Relaxed structures from a DFT study of the CsCl-type RhAl(110) / 3.2 O atoms per nm² / CsCl-type RhAl(110) junction

They can include metastable forms and reference structures, such as a clean host or a free molecule. Learned potentials proposed many of the starting structures, and made any amorphous part.

One of the parted halves (Al25O2Rh24), relaxed in r2SCAN with the first 20 atoms held:
51
Lattice="7.296 0 0 2.432 8.5984 0 0 0 33" pbc="T T F"
Rh 3.648 0 6.5
Al 6.08 0.86 6.5
Rh 1.216 1.72 6.5
Al 3.648 2.58 6.5
Rh 6.08 3.439 6.5
Al 1.216 4.299 6.5
Rh 3.648 5.159 6.5
Al 6.08 6.019 6.5
Rh 8.512 6.879 6.5
Al 3.648 7.739 6.5
Rh 0 0 8.606
Al 2.432 0.86 8.606
Rh 4.864 1.72 8.606
Al 7.296 2.58 8.606
Rh 2.432 3.439 8.606
Al 4.864 4.299 8.606
Rh 7.296 5.159 8.606
Al 2.432 6.019 8.606
Rh 4.864 6.879 8.606
Al 7.296 7.739 8.606
Al 6.08 0.853 10.701
Rh 1.23 1.742 10.679
Al 3.648 2.58 10.718
Rh 6.067 3.419 10.679
Al 8.512 4.307 10.701
Rh 3.642 5.164 10.718
Al 6.074 6.022 10.711
Rh 8.512 6.879 10.696
Al 3.655 7.737 10.711
Rh 6.086 8.596 10.718
Rh 7.292 5.163 12.739
Rh 2.437 8.597 12.739
Al 2.421 0.876 12.801
Rh 4.873 1.697 12.796
Al 7.296 2.581 12.798
Rh 2.424 3.464 12.797
Al 4.876 4.285 12.801
Rh 4.864 6.88 12.815
Al 2.389 6.061 12.911
Al 7.339 7.699 12.911
Rh 3.589 0.016 14.797
Rh 1.245 1.801 14.781
Rh 6.051 3.36 14.781
Rh 3.707 5.146 14.797
Al 6.009 0.802 14.999
Al 3.648 2.581 14.959
Al 1.288 4.359 14.999
Al 6.146 6.091 15.009
Al 3.582 7.669 15.009
O 0.103 0.184 15.905
O 7.192 4.977 15.904

One of the parted halves (Al24Rh25), relaxed in r2SCAN with the first 20 atoms held:
49
Lattice="7.296 0 0 2.432 8.5984 0 0 0 33" pbc="T T F"
Al 6.098 0.849 23.302
Rh 1.234 1.709 23.302
Al 3.666 2.569 23.302
Rh 6.098 3.428 23.302
Al 1.234 4.288 23.302
Rh 3.666 5.148 23.302
Al 6.098 6.008 23.302
Rh 8.53 6.868 23.302
Al 3.666 7.728 23.302
Rh 6.098 8.588 23.302
Al 2.45 0.849 25.408
Rh 4.882 1.709 25.408
Al 7.314 2.569 25.408
Rh 2.45 3.428 25.408
Al 4.882 4.288 25.408
Rh 7.314 5.148 25.408
Al 2.45 6.008 25.408
Rh 4.882 6.868 25.408
Al 7.314 7.728 25.408
Rh 2.45 8.588 25.408
Al 2.453 0.89 16.992
Al 7.311 2.526 16.992
Al 4.877 4.311 16.998
Al 7.319 7.704 16.998
Rh 0.04 0.034 17.104
Rh 4.882 1.708 17.076
Rh 2.428 3.383 17.104
Rh 7.273 5.081 17.096
Rh 4.924 6.933 17.096
Rh 3.658 0.006 19.149
Al 6.097 0.837 19.079
Al 3.668 2.58 19.078
Rh 6.106 3.41 19.149
Al 1.254 4.314 19.065
Rh 3.672 5.153 19.111
Al 6.098 6.007 19.07
Rh 8.525 6.862 19.111
Al 3.646 7.701 19.065
Rh 1.234 1.708 19.168
Al 2.452 0.847 21.212
Rh 4.882 1.709 21.213
Al 7.313 2.57 21.212
Rh 2.447 3.428 21.216
Al 4.867 4.301 21.178
Rh 7.311 5.142 21.215
Al 2.45 6.008 21.182
Rh 4.886 6.873 21.215
Al 7.33 7.714 21.178
Rh 2.453 8.587 21.216

One of the parted halves (Al24ORh24), relaxed in r2SCAN with the first 20 atoms held:
49
Lattice="7.296 0 0 2.432 8.5984 0 0 0 33" pbc="T T F"
Rh 3.648 0 6.5
Al 6.08 0.86 6.5
Rh 1.216 1.72 6.5
Al 3.648 2.58 6.5
Rh 6.08 3.439 6.5
Al 1.216 4.299 6.5
Rh 3.648 5.159 6.5
Al 6.08 6.019 6.5
Rh 8.512 6.879 6.5
Al 3.648 7.739 6.5
Rh 0 0 8.606
Al 2.432 0.86 8.606
Rh 4.864 1.72 8.606
Al 7.296 2.58 8.606
Rh 2.432 3.439 8.606
Al 4.864 4.299 8.606
Rh 7.296 5.159 8.606
Al 2.432 6.019 8.606
Rh 4.864 6.879 8.606
Al 7.296 7.739 8.606
Al 6.082 0.857 10.694
Rh 1.223 1.739 10.67
Al 3.638 2.592 10.738
Rh 6.073 3.425 10.687
Al 1.223 4.305 10.721
Rh 3.649 5.169 10.701
Al 6.089 6.012 10.729
Rh 8.512 6.875 10.702
Al 3.647 7.744 10.692
Rh 6.083 8.597 10.7
Rh -0.001 0 12.732
Al 2.43 0.887 12.799
Rh 4.889 1.676 12.767
Al 7.324 2.613 12.82
Rh 2.437 3.465 12.805
Al 4.861 4.291 12.817
Rh 7.292 5.182 12.791
Rh 4.845 6.908 12.761
Al 2.386 6.03 12.912
Al 7.334 7.703 12.89
Rh 3.618 0.005 14.786
Rh 1.246 1.751 14.754
Rh 6.047 3.368 14.778
Rh 3.726 5.22 14.799
Al 6.052 5.993 14.84
Al 3.649 2.605 14.897
Al 6.027 0.799 14.976
Al 3.608 7.739 14.959
O 0.074 0.144 15.918

One of the parted halves (Al25ORh25), relaxed in r2SCAN with the first 20 atoms held:
51
Lattice="7.296 0 0 2.432 8.5984 0 0 0 33" pbc="T T F"
Al 6.098 0.849 23.302
Rh 1.234 1.709 23.302
Al 3.666 2.569 23.302
Rh 6.098 3.428 23.302
Al 1.234 4.288 23.302
Rh 3.666 5.148 23.302
Al 6.098 6.008 23.302
Rh 8.53 6.868 23.302
Al 3.666 7.728 23.302
Rh 6.098 8.588 23.302
Al 2.45 0.849 25.408
Rh 4.882 1.709 25.408
Al 7.314 2.569 25.408
Rh 2.45 3.428 25.408
Al 4.882 4.288 25.408
Rh 7.314 5.148 25.408
Al 2.45 6.008 25.408
Rh 4.882 6.868 25.408
Al 7.314 7.728 25.408
Rh 2.45 8.588 25.408
O 1.296 1.796 15.918
Al 2.463 0.838 16.879
Al 7.302 2.574 16.881
Al 4.894 4.31 16.928
Al 2.45 6.003 16.925
Al 7.298 7.706 16.923
Rh 4.888 1.709 17.1
Rh 2.511 3.511 17.095
Rh 7.31 5.136 17.091
Rh 4.883 6.885 17.088
Rh 9.683 8.496 17.094
Rh 3.661 0 19.125
Al 6.108 0.849 19.081
Al 3.662 2.572 19.081
Rh 6.105 3.421 19.127
Al 1.234 4.28 19.078
Rh 3.668 5.148 19.126
Al 6.098 6.01 19.076
Rh 8.528 6.868 19.13
Al 3.669 7.739 19.079
Rh 1.236 1.71 19.157
Al 2.45 0.851 21.205
Rh 4.883 1.709 21.205
Al 7.316 2.568 21.205
Rh 2.456 3.437 21.22
Al 4.885 4.287 21.196
Rh 7.317 5.152 21.202
Al 2.451 6.008 21.2
Rh 4.88 6.865 21.201
Al 7.311 7.731 21.196
Rh 2.445 8.579 21.22
